Relaxed crystal structures

LuAuS2 (P63/mmc), relaxed in r2SCAN:
{"group": "P6_3/mmc", "cell": {"a": 3.97, "c": 14.7}, "sites": [["Lu", "2a", 0, 0, 0], ["Au", "2c", "1/3", "2/3", 0.25], ["S", "4f", "1/3", "2/3", 0.0944]]}

YCuS2 (P63/mmc), relaxed in r2SCAN:
{"group": "P6_3/mmc", "cell": {"a": 4.086, "c": 14.085}, "sites": [["Y", "2a", 0, 0, 0], ["Cu", "2c", "1/3", "2/3", 0.25], ["S", "4f", "1/3", "2/3", 0.0998]]}

LuCuS2 (P63/mmc), relaxed in r2SCAN:
{"group": "P6_3/mmc", "cell": {"a": 3.963, "c": 14.072}, "sites": [["Lu", "2a", 0, 0, 0], ["Cu", "2c", "1/3", "2/3", 0.25], ["S", "4f", "1/3", "2/3", 0.0994]]}

YAuS2 (P63/mmc), relaxed in r2SCAN:
{"group": "P6_3/mmc", "cell": {"a": 4.099, "c": 14.696}, "sites": [["Y", "2a", 0, 0, 0], ["Au", "2c", "1/3", "2/3", 0.25], ["S", "4f", "1/3", "2/3", 0.0945]]}
